Relaxed structures from a DFT study of these cases:
- W in place of one Sc atom 0.2 Å below the Al/Sc-terminated Al3Sc(111) surface
- W in place of one Sc atom 2.6 Å below the Al/Sc-terminated Al3Sc(111) surface
- W in place of one Sc atom 4.9 Å below the Al/Sc-terminated Al3Sc(111) surface

They can include metastable forms, forms that only their symmetry keeps from distorting, and reference structures, such as a clean host or a free molecule. Many lattices were held, and may come from another functional. Learned potentials proposed many of the starting structures, and made any amorphous part.

A slab (54 Al, 17 Sc and 1 W atoms), relaxed in rev-vdW-DF2 with the first 24 atoms held:
72
Lattice="10.0212 0 0 -5.0106 8.6786 0 0 0 25.3" pbc="T T F"
Sc 3.34 0 5.5
Al 8.351 0 5.5
Al 0.835 1.446 5.5
Al 5.846 1.446 5.5
Sc -1.67 2.893 5.5
Al 3.34 2.893 5.5
Al 0.835 4.339 5.5
Al 5.846 4.339 5.5
Al -1.67 5.786 5.5
Sc 3.34 5.786 5.5
Al -4.176 7.232 5.5
Al 0.835 7.232 5.5
Al 1.67 0 7.862
Sc 6.681 0 7.862
Al -0.835 1.446 7.862
Al 4.176 1.446 7.862
Sc 1.67 2.893 7.862
Al 6.681 2.893 7.862
Al -0.835 4.339 7.862
Al 4.175 4.339 7.862
Sc -3.34 5.786 7.862
Al 1.67 5.786 7.862
Al -0.835 7.232 7.862
Al 4.175 7.232 7.862
Sc 0.001 0.003 10.231
Al 2.502 1.45 10.24
Al 7.52 1.451 10.234
Al 0.007 2.893 10.246
Sc 5.01 2.892 10.228
Al -2.505 4.345 10.239
Al 2.508 4.345 10.235
Sc 0.003 5.788 10.231
Al 5.015 5.788 10.239
Al -2.506 7.231 10.238
Al 2.503 7.238 10.246
Al 0.005 8.678 10.24
Sc 3.344 0.006 12.625
Al 0.824 1.443 12.608
Al 5.85 1.444 12.593
Al 3.336 2.896 12.593
Sc 8.348 2.895 12.627
Al 0.83 4.339 12.601
Al 5.845 4.338 12.595
Al -1.668 5.789 12.601
Sc 3.344 5.784 12.627
Al -4.174 7.236 12.6
Al 0.837 7.221 12.608
Al 3.342 8.674 12.6
Sc 1.665 2.897 14.949
Sc -3.337 5.792 14.949
Sc 1.676 8.676 14.949
Al 1.694 0.005 15.006
Al 4.172 1.44 14.972
Al -0.843 1.468 15.007
Al 6.696 2.892 14.97
Al -0.844 4.32 15.011
Al 4.167 4.352 14.969
Al 1.693 5.79 15.007
Al 4.163 7.215 15.01
Al -0.843 7.255 15.007
W 5.012 2.896 16.986
Sc 0.005 0.007 17.283
Sc 0.004 5.793 17.283
Al 5.004 0.089 17.499
Al 2.585 1.486 17.499
Al 7.45 1.507 17.5
Al -0.028 2.897 17.491
Al 2.59 4.312 17.5
Al 7.449 4.28 17.487
Al 4.991 5.698 17.486
Al 2.524 7.21 17.491
Al -2.484 7.27 17.497

A slab (54 Al, 17 Sc and 1 W atoms), relaxed in rev-vdW-DF2 with the first 24 atoms held:
72
Lattice="10.0212 0 0 -5.0106 8.6786 0 0 0 25.3" pbc="T T F"
Sc 3.34 0 5.5
Al 8.351 0 5.5
Al 0.835 1.446 5.5
Al 5.846 1.446 5.5
Sc -1.67 2.893 5.5
Al 3.34 2.893 5.5
Al 0.835 4.339 5.5
Al 5.846 4.339 5.5
Al -1.67 5.786 5.5
Sc 3.34 5.786 5.5
Al -4.176 7.232 5.5
Al 0.835 7.232 5.5
Al 1.67 0 7.862
Sc 6.681 0 7.862
Al -0.835 1.446 7.862
Al 4.176 1.446 7.862
Sc 1.67 2.893 7.862
Al 6.681 2.893 7.862
Al -0.835 4.339 7.862
Al 4.175 4.339 7.862
Sc -3.34 5.786 7.862
Al 1.67 5.786 7.862
Al -0.835 7.232 7.862
Al 4.175 7.232 7.862
Al 5.019 0.005 10.236
Al 7.518 1.445 10.233
Al 2.506 1.456 10.236
Al 0.008 2.892 10.235
Sc 5.015 2.901 10.246
Al 2.504 4.34 10.233
Al -2.512 4.351 10.234
Sc -0.004 5.789 10.249
Al 5.025 5.786 10.234
Al -2.507 7.23 10.232
Al 2.501 7.238 10.235
Sc -5.005 8.676 10.249
Sc 3.345 0.006 12.595
Al 8.363 0.001 12.612
Al 0.828 1.44 12.619
Al 5.842 1.454 12.618
Sc -1.669 2.891 12.606
Al 3.35 2.893 12.618
Al 0.831 4.349 12.612
Al 5.85 4.346 12.597
Al -1.683 5.788 12.598
Sc 3.339 5.785 12.606
Al -4.167 7.222 12.598
Al 0.834 7.222 12.619
W 6.679 5.781 14.725
Sc 6.692 0.001 14.932
Sc 1.668 2.901 14.932
Al 4.155 1.408 15.01
Al -0.852 1.483 15.008
Al 6.71 2.957 15.001
Al -0.906 4.358 15.003
Al 4.218 4.396 15.001
Al 1.713 5.788 15.009
Al -0.899 7.222 14.996
Al 4.228 7.179 15.002
Al -3.315 8.616 14.996
Sc -0.004 0.019 17.278
Sc 5.006 2.883 17.29
Sc 0.021 5.79 17.279
Al 2.518 1.425 17.439
Al -0.03 2.902 17.436
Al -2.543 4.406 17.416
Al 5.088 5.786 17.413
Al -2.538 7.173 17.42
Al 2.53 7.21 17.436
Al -0.023 8.678 17.44
Al 7.531 1.474 17.479
Al 2.523 4.365 17.479

A slab (54 Al, 17 Sc and 1 W atoms), relaxed in rev-vdW-DF2 with the first 24 atoms held:
72
Lattice="10.0212 0 0 -5.0106 8.6786 0 0 0 25.3" pbc="T T F"
Sc 3.34 0 5.5
Al 8.351 0 5.5
Al 0.835 1.446 5.5
Al 5.846 1.446 5.5
Sc -1.67 2.893 5.5
Al 3.34 2.893 5.5
Al 0.835 4.339 5.5
Al 5.846 4.339 5.5
Al -1.67 5.786 5.5
Sc 3.34 5.786 5.5
Al -4.176 7.232 5.5
Al 0.835 7.232 5.5
Al 1.67 0 7.862
Sc 6.681 0 7.862
Al -0.835 1.446 7.862
Al 4.176 1.446 7.862
Sc 1.67 2.893 7.862
Al 6.681 2.893 7.862
Al -0.835 4.339 7.862
Al 4.175 4.339 7.862
Sc -3.34 5.786 7.862
Al 1.67 5.786 7.862
Al -0.835 7.232 7.862
Al 4.175 7.232 7.862
Sc 10.006 0.002 10.226
Al 7.505 1.442 10.235
Al 0.023 2.891 10.24
Sc 5.022 2.913 10.222
Al 2.507 4.327 10.235
Al -2.515 4.365 10.241
Sc 0.009 5.774 10.226
Al 5.037 5.791 10.241
Al 2.492 7.251 10.24
Al 4.991 0.003 10.262
Al 2.518 1.431 10.262
Al -2.491 7.257 10.261
W 3.343 0.005 12.588
Al 8.35 0 12.587
Al 0.873 1.424 12.587
Al 5.805 1.425 12.584
Al 3.341 2.847 12.584
Sc -1.672 2.897 12.58
Al 0.835 4.339 12.588
Al 5.842 4.333 12.59
Al -1.669 5.836 12.581
Sc 3.344 5.786 12.58
Al -4.133 7.259 12.581
Al 0.796 7.254 12.587
Al 1.717 0.009 14.924
Sc 6.696 0.005 14.911
Al 4.157 1.416 14.928
Al -0.842 1.467 14.949
Sc 1.665 2.909 14.912
Al 6.701 2.896 14.95
Al 4.167 4.359 14.949
Al 1.69 5.79 14.949
Sc 6.675 5.777 14.914
Al -0.852 7.278 14.923
Al -0.843 4.323 14.957
Al 4.163 7.218 14.958
Sc 0.013 0.009 17.211
Sc 5.009 2.893 17.214
Sc -0.001 5.803 17.211
Al 4.982 0.003 17.41
Al 2.519 1.425 17.41
Al -0.017 2.904 17.438
Al -2.492 4.328 17.43
Al 4.991 5.793 17.43
Al 2.521 7.225 17.439
Al -2.484 7.272 17.447
Al 7.535 1.47 17.468
Al 2.514 4.37 17.469
